Relaxed crystal structures

LiCeO2 (P21/c), relaxed in r2SCAN+U:
{"group": "P2_1/c", "cell": {"a": 5.813, "b": 6.125, "c": 5.839, "beta": 102.09}, "sites": [["Li", "4e", 0.167, 0.1406, 0.1898], ["Ce", "4e", 0.2969, 0.5715, 0.1942], ["O", "4e", 0.0726, 0.6315, 0.7998], ["O", "4e", 0.4093, 0.2407, 0.9857]]}

CeO2 (Fm-3m), relaxed in r2SCAN+U:
{"group": "Fm-3m", "cell": {"a": 5.439}, "sites": [["Ce", "4a", 0, 0, 0], ["O", "8c", 0.25, 0.25, 0.25]]}

CeU2O6 (I4/mmm), relaxed in r2SCAN+U:
{"group": "I4/mmm", "cell": {"a": 3.867, "c": 16.392}, "sites": [["Ce", "2a", 0, 0, 0], ["U", "4e", 0, 0, 0.3345], ["O", "4d", 0, 0.5, 0.25], ["O", "8g", 0, 0.5, 0.0857]]}

CeU2O7 (Imm2), relaxed in r2SCAN+U:
{"group": "Imm2", "cell": {"a": 4.089, "b": 11.615, "c": 5.287}, "sites": [["Ce", "2a", 0, 0, 0], ["U", "4d", 0, 0.3216, -0.0352], ["O", "4d", 0.5, 0.1013, 0.1101], ["O", "2b", 0.5, 0, 0.5977], ["O", "4d", 0, 0.1869, 0.2788], ["O", "4d", 0, 0.1603, 0.7572]]}

CeUO4 (R-3m), relaxed in r2SCAN+U:
{"group": "R-3m", "cell": {"a": 3.92, "c": 18.588}, "sites": [["U", "3a", 0, 0, 0], ["Ce", "3b", 0, 0, 0.5], ["O", "6c", 0, 0, 0.1159], ["O", "6c", 0, 0, 0.3664]]}

CeU2O6 (P3m1), relaxed in r2SCAN+U:
{"group": "P3m1", "cell": {"a": 3.925, "c": 9.29}, "sites": [["Ce", "1a", 0, 0, 0], ["U", "1b", "1/3", "2/3", 0.3346], ["U", "1c", "2/3", "1/3", 0.6658], ["O", "1a", 0, 0, 0.2714], ["O", "1a", 0, 0, 0.7324], ["O", "1b", "1/3", "2/3", 0.1071], ["O", "1b", "1/3", "2/3", 0.5675], ["O", "1c", "2/3", "1/3", 0.4102], ["O", "1c", "2/3", "1/3", 0.907]]}

CeU2O6 (P-1), relaxed in r2SCAN+U:
{"group": "P-1", "cell": {"a": 3.88, "b": 6.62, "c": 10.298, "alpha": 71.77, "beta": 79.85, "gamma": 88.96}, "sites": [["Ce", "2i", 0.1638, 0.8304, 0.6666], ["U", "1a", 0, 0, 0], ["U", "1e", 0.5, 0.5, 0], ["U", "2i", 0.3431, 0.6676, 0.332], ["O", "2i", 0.0617, 0.7031, 0.9159], ["O", "2i", 0.0921, 0.1355, 0.7587], ["O", "2i", 0.2137, 0.5164, 0.5805], ["O", "2i", 0.3071, 0.9347, 0.4115], ["O", "2i", 0.3647, 0.396, 0.2565], ["O", "2i", 0.4876, 0.7924, 0.0802]]}
